Relaxed structures: Fm-3m Ir2P(110) on Im-3m W(110)

2 cells of Ir2P(110) on 6 of W(110), with [001] along [1-1-1]; the film is strained by −1.1% and −1.1% in the plane and +1.2% along its normal. The learned potential PET-MAD placed the film on the substrate, for up to three pairs of terminations. DFT then relaxed up to 6 Å on each side of the interface, with the rest of the substrate held and the rest of the film rigid, and the same atoms of each slab alone.

The interface (24 Ir, 12 P and 36 W atoms), relaxed in r2SCAN+rVV10:
72
Lattice="-5.4713 0 0 0 -7.7376 0 0 0 38.4" pbc="T T F"
W -4.559 -6.445 7.631
W -1.823 -6.445 7.631
W -5.47 -3.866 7.631
W -2.735 -3.866 7.631
W -3.647 -1.287 7.631
W -0.911 -1.287 7.631
W -5.47 -7.736 9.782
W -2.734 -7.736 9.782
W -3.646 -5.157 9.782
W -0.911 -5.157 9.782
W -4.558 -2.578 9.782
W -1.823 -2.578 9.782
W -4.559 -6.448 12.01
W -1.824 -6.448 12.01
W -2.736 -3.869 12.01
W 0 -3.869 12.01
W -3.647 -1.29 12.01
W -0.912 -1.29 12.01
W -3.651 -5.152 14.244
W -0.914 -5.154 14.244
W -4.561 -2.579 14.245
W -1.822 -2.58 14.245
W -5.469 -0.005 14.244
W -2.731 -0.007 14.244
W -4.566 -6.453 16.449
W -1.817 -6.444 16.449
W -5.458 -3.873 16.498
W -2.722 -3.867 16.491
W -3.66 -1.292 16.491
W -0.924 -1.287 16.498
W -2.835 -7.706 18.651
W -3.547 -5.192 18.652
W -0.792 -5.135 18.698
W -0.119 -0.025 18.698
W -4.54 -2.556 18.756
W -1.842 -2.604 18.756
P -3.186 -6.451 20.945
Ir -4.743 -4.461 20.874
Ir -1.959 -4.508 20.918
Ir -4.422 -0.653 20.917
Ir -1.638 -0.697 20.875
P -3.19 -2.58 20.979
Ir -1.817 -6.465 22.898
Ir -4.555 -6.432 22.896
Ir -4.563 -2.582 22.934
Ir -1.812 -2.578 22.934
P -0.487 -4.519 22.97
P -0.416 -0.64 22.969
P -3.187 -6.449 24.903
Ir -4.56 -4.517 24.919
Ir -1.828 -4.522 24.923
P -3.187 -2.58 24.902
Ir -4.546 -0.637 24.922
Ir -1.814 -0.643 24.919
Ir -4.55 -6.449 26.904
Ir -1.823 -6.449 26.905
P -0.451 -4.513 26.889
Ir -4.55 -2.58 26.904
Ir -1.823 -2.58 26.905
P -0.451 -0.644 26.889
P -3.186 -6.449 28.893
Ir -4.56 -4.516 28.859
Ir -1.812 -4.515 28.861
P -3.186 -2.58 28.893
Ir -4.56 -0.647 28.859
Ir -1.812 -0.647 28.861
Ir -4.521 -6.448 30.806
Ir -1.848 -6.448 30.807
P -0.452 -4.511 30.826
Ir -4.521 -2.58 30.806
Ir -1.848 -2.579 30.807
P -0.452 -0.642 30.826

The strained slab of Fm-3m Ir2P(110) alone (24 Ir and 12 P atoms), relaxed in r2SCAN+rVV10:
36
Lattice="-5.4713 0 0 0 -7.7376 0 0 0 23.04" pbc="T T F"
P -3.184 -6.451 6.569
Ir -4.57 -4.517 6.612
Ir -1.797 -4.516 6.612
P -3.184 -2.582 6.569
Ir -4.57 -0.648 6.612
Ir -1.798 -0.648 6.612
Ir -4.546 -6.451 8.547
Ir -1.821 -6.451 8.547
Ir -4.547 -2.582 8.547
Ir -1.821 -2.582 8.547
P -0.448 -4.517 8.555
P -0.448 -0.648 8.555
P -3.184 -6.451 10.52
Ir -4.556 -4.516 10.522
Ir -1.812 -4.517 10.523
P -3.184 -2.582 10.52
Ir -4.556 -0.648 10.522
Ir -1.812 -0.648 10.523
Ir -4.547 -6.451 12.508
Ir -1.82 -6.451 12.508
P -0.448 -4.515 12.493
Ir -4.547 -2.582 12.508
Ir -1.82 -2.582 12.508
P -0.448 -0.646 12.493
P -3.183 -6.451 14.497
Ir -4.557 -4.518 14.463
Ir -1.809 -4.517 14.464
P -3.183 -2.582 14.497
Ir -4.557 -0.649 14.463
Ir -1.809 -0.649 14.464
Ir -4.518 -6.45 16.41
Ir -1.845 -6.45 16.41
P -0.449 -4.513 16.43
Ir -4.518 -2.582 16.41
Ir -1.845 -2.581 16.41
P -0.449 -0.644 16.43
